Relaxed surfaces of Er2Cu2Mg (P4/mbm)

Miller indices refer to the conventional cell with roughly a = 7.5 Å, c = 3.7 Å. A slab's termination, or an adsorbate's site, needn't be the most stable one. Unless it was free, the lattice is the bulk crystal's, which may come from another functional.

A (201) slab (12 Cu, 12 Er and 6 Mg atoms), relaxed in RPBE:
30
Lattice="7.6946 0 0 0 10.6764 0 0 0 21.928" pbc="T T F"
Cu 6.654 0.297 7.787
Cu 4.888 5.636 7.787
Er 5.147 2.769 8.035
Er 6.395 8.108 8.035
Mg 0.001 4.987 8.342
Mg 3.847 10.326 8.342
Er 1.331 1.916 8.833
Cu 2.875 4.39 8.833
Er 2.516 7.254 8.833
Cu 0.973 9.728 8.833
Cu 6.758 2.989 10.281
Cu 4.784 8.328 10.281
Er 6.371 0.117 10.541
Er 5.171 5.455 10.541
Mg 3.847 2.358 10.964
Mg 0 7.696 10.964
Er 1.324 4.6 11.387
Er 2.524 9.938 11.387
Cu 0.936 1.727 11.647
Cu 2.911 7.065 11.647
Cu 4.82 0.327 13.095
Er 6.363 2.8 13.095
Cu 6.722 5.665 13.095
Er 5.179 8.138 13.095
Mg 3.848 5.067 13.586
Mg -0.001 10.405 13.586
Er 2.548 1.947 13.893
Er 1.3 7.285 13.893
Cu 1.041 4.419 14.141
Cu 2.807 9.757 14.141

A (201) slab with N added as an adsorbate (12 Cu, 12 Er, 6 Mg and 1 N atoms), relaxed in RPBE with the first 16 atoms held:
31
Lattice="7.6946 0 0 0 10.6764 0 0 0 21.928" pbc="T T F"
Cu 6.654 0.297 6.537
Cu 4.888 5.636 6.537
Er 5.147 2.769 6.785
Er 6.395 8.108 6.785
Mg 0.001 4.987 7.092
Mg 3.847 10.326 7.092
Er 1.331 1.916 7.583
Cu 2.875 4.39 7.583
Er 2.516 7.254 7.583
Cu 0.973 9.728 7.583
Cu 6.758 2.989 9.031
Cu 4.784 8.328 9.031
Er 6.371 0.117 9.291
Er 5.171 5.455 9.291
Mg 3.847 2.358 9.714
Mg 0 7.696 9.714
Er 1.323 4.579 10.09
Er 2.509 10.003 10.078
Cu 0.931 1.731 10.426
Cu 2.847 7.118 10.42
Cu 6.703 5.602 11.734
Cu 4.791 0.311 11.793
Er 6.332 2.784 11.82
Er 5.175 8.119 11.926
Mg 0.028 10.392 12.345
Mg 3.789 5.228 12.45
N 3.299 7.326 12.63
Er 2.581 1.852 12.652
Cu 1.002 4.285 12.805
Cu 2.814 9.62 12.835
Er 1.211 7.19 12.853

A (201) slab with N added as an adsorbate (12 Cu, 12 Er, 6 Mg and 1 N atoms), relaxed in RPBE with the first 16 atoms held:
31
Lattice="7.6946 0 0 0 10.6764 0 0 0 21.928" pbc="T T F"
Cu 6.654 0.297 6.537
Cu 4.888 5.636 6.537
Er 5.147 2.769 6.785
Er 6.395 8.108 6.785
Mg 0.001 4.987 7.092
Mg 3.847 10.326 7.092
Er 1.331 1.916 7.583
Cu 2.875 4.39 7.583
Er 2.516 7.254 7.583
Cu 0.973 9.728 7.583
Cu 6.758 2.989 9.031
Cu 4.784 8.328 9.031
Er 6.371 0.117 9.291
Er 5.171 5.455 9.291
Mg 3.847 2.358 9.714
Mg 0 7.696 9.714
Er 1.348 4.608 10.123
Er 2.541 9.945 10.176
Cu 0.93 1.717 10.407
Cu 2.924 7.054 10.371
N 7.452 8.581 11.709
Cu 4.784 0.45 11.802
Er 6.392 2.828 11.834
Cu 6.692 5.592 11.846
Er 5.32 8.24 11.829
Mg 3.86 5.134 12.319
Mg 0.026 10.517 12.389
Er 1.274 7.451 12.638
Er 2.545 2.017 12.654
Cu 1.056 4.495 12.86
Cu 2.934 9.865 12.964
